Relaxed surfaces of Fe2TaAl (Fm-3m)

Miller indices refer to the conventional cell with roughly a = 5.9 Å. A slab's termination, or an adsorbate's site, needn't be the most stable one. Unless it was free, the lattice is the bulk crystal's, which may come from another functional.

A (110) slab (7 Al, 14 Fe and 7 Ta atoms), relaxed in r2SCAN:
28
Lattice="4.1471 0 0 0 5.8649 0 0 0 27.3413" pbc="T T F"
Al 0 2.932 7.359
Ta 0 0 7.467
Fe 2.074 1.512 7.553
Fe 2.074 4.353 7.553
Al 2.074 0 9.516
Fe 0 1.444 9.508
Ta 2.074 2.932 9.519
Fe 0 4.421 9.508
Ta 0 0 11.595
Fe 2.074 1.464 11.603
Al 0 2.932 11.598
Fe 2.074 4.401 11.603
Al 2.074 0 13.671
Fe 0 1.466 13.671
Ta 2.074 2.932 13.671
Fe 0 4.399 13.671
Ta 0 0 15.746
Fe 2.074 1.464 15.738
Al 0 2.932 15.743
Fe 2.074 4.401 15.738
Al 2.074 0 17.825
Fe 0 1.444 17.834
Ta 2.074 2.932 17.823
Fe 0 4.421 17.834
Fe 2.074 1.512 19.788
Fe 2.074 4.353 19.788
Ta 0 0 19.874
Al 0 2.932 19.982

A (111) slab (5 Al, 10 Fe and 5 Ta atoms), relaxed in r2SCAN with the first 10 atoms held:
20
Lattice="4.1471 0 0 -2.0736 3.5915 0 0 0 30.984" pbc="T T F"
Fe 2.074 1.197 11.683
Al 0 0 12.529
Fe 0 2.394 13.376
Ta 2.074 1.197 14.222
Fe 0 0 15.069
Al 0 2.394 15.915
Fe 2.074 1.197 16.762
Ta 0 0 17.608
Fe 0 2.394 18.455
Al 2.074 1.197 19.301
Ta 0 0 7.581
Fe 0 2.394 8.365
Al 2.074 1.197 9.074
Fe 0 0 9.944
Ta 0 2.394 10.848
Fe 0 0 20.123
Ta 0 2.394 21.012
Fe 2.074 1.197 21.872
Al 0 0 22.655
Fe 0 2.394 23.333

A (331) slab (16 Al, 32 Fe and 16 Ta atoms), relaxed in r2SCAN:
64
Lattice="4.1471 0 0 0 18.0769 0 0 0 25.664" pbc="T T F"
Ta 0 17.999 7.61
Fe 0 7.434 7.961
Al 0 15.184 8.021
Fe 2.074 16.608 7.958
Al 2.074 6.125 8.153
Fe 0 4.782 8.538
Fe 2.074 13.901 8.545
Ta 2.074 3.283 8.79
Ta 0 12.406 8.805
Fe 0 1.865 9.163
Fe 2.074 10.933 9.204
Al 2.074 0.507 9.431
Al 0 9.502 9.418
Fe 2.074 8.109 9.776
Fe 0 17.147 9.793
Ta 0 6.671 10.14
Ta 2.074 15.692 10.17
Fe 2.074 5.174 10.484
Fe 0 14.249 10.476
Al 0 3.803 10.8
Al 2.074 12.837 10.799
Fe 2.074 2.39 11.121
Fe 0 11.438 11.114
Ta 0 0.956 11.491
Ta 2.074 9.98 11.46
Fe 0 8.577 11.833
Fe 2.074 17.61 11.831
Al 2.074 7.136 12.15
Al 0 16.168 12.178
Fe 0 5.7 12.514
Fe 2.074 14.745 12.508
Ta 2.074 4.288 12.833
Ta 0 13.313 12.831
Fe 0 2.856 13.156
Fe 2.074 11.901 13.15
Al 2.074 1.433 13.486
Al 0 10.466 13.514
Fe 2.074 9.024 13.831
Fe 0 18.068 13.833
Ta 0 7.621 14.204
Ta 2.074 16.645 14.173
Fe 0 15.211 14.543
Fe 2.074 6.163 14.55
Al 0 4.764 14.865
Al 2.074 13.798 14.865
Fe 2.074 3.352 15.188
Fe 0 12.427 15.18
Ta 0 1.909 15.494
Ta 2.074 10.93 15.524
Fe 2.074 0.454 15.871
Fe 0 9.492 15.888
Al 2.074 8.099 16.246
Al 0 17.095 16.233
Fe 0 6.668 16.46
Fe 2.074 15.736 16.501
Ta 2.074 5.195 16.859
Ta 0 14.318 16.874
Fe 0 3.7 17.119
Fe 2.074 12.819 17.126
Al 0 11.477 17.512
Al 2.074 2.417 17.643
Fe 0 0.993 17.706
Fe 2.074 10.167 17.703
Ta 2.074 17.679 18.055

A (210) slab (16 Al, 32 Fe and 16 Ta atoms), relaxed in r2SCAN:
64
Lattice="5.8649 0 0 0 13.1143 0 0 0 25.3915" pbc="T T F"
Al 2.932 12.992 7.519
Ta 0 12.997 7.574
Fe 1.47 11.2 8.225
Fe 4.395 11.2 8.225
Fe 1.399 4.611 8.281
Fe 4.466 4.611 8.281
Al 0 2.653 8.719
Ta 2.932 2.744 8.716
Al 2.932 9.174 8.66
Ta 0 9.149 8.792
Fe 1.45 0.685 9.379
Fe 4.415 0.685 9.379
Fe 1.537 7.219 9.439
Fe 4.328 7.219 9.439
Ta 0 5.297 10.069
Al 2.932 5.262 10.078
Al 0 11.804 10.113
Ta 2.932 11.794 10.106
Fe 1.486 3.263 10.7
Fe 4.379 3.263 10.7
Fe 1.445 9.826 10.714
Fe 4.42 9.826 10.714
Ta 0 1.323 11.376
Al 2.932 1.311 11.37
Al 0 7.853 11.363
Ta 2.932 7.868 11.36
Fe 1.471 5.899 12.061
Fe 4.394 5.899 12.061
Fe 1.462 12.465 12.06
Fe 4.403 12.465 12.06
Al 0 3.944 12.68
Ta 2.932 3.946 12.684
Ta 0 10.479 12.707
Al 2.932 10.481 12.711
Fe 1.47 1.96 13.332
Fe 4.395 1.96 13.332
Fe 1.461 8.527 13.331
Fe 4.404 8.527 13.331
Al 0 0 14.022
Ta 0 6.558 14.032
Al 2.932 6.573 14.028
Ta 2.932 13.103 14.015
Fe 1.488 4.6 14.677
Fe 4.377 4.6 14.677
Fe 1.446 11.162 14.691
Fe 4.418 11.162 14.691
Ta 0 2.632 15.286
Al 2.932 2.621 15.278
Ta 2.932 9.129 15.322
Al 0 9.164 15.313
Fe 1.483 0.627 16.012
Fe 4.382 0.627 16.012
Fe 1.395 7.207 15.952
Fe 4.47 7.207 15.952
Ta 2.932 5.276 16.599
Al 0 5.251 16.731
Ta 0 11.682 16.675
Al 2.932 11.773 16.673
Fe 1.533 9.815 17.111
Fe 4.332 9.815 17.111
Fe 1.462 3.226 17.167
Fe 4.403 3.226 17.167
Ta 2.932 1.429 17.818
Al 0 1.434 17.873
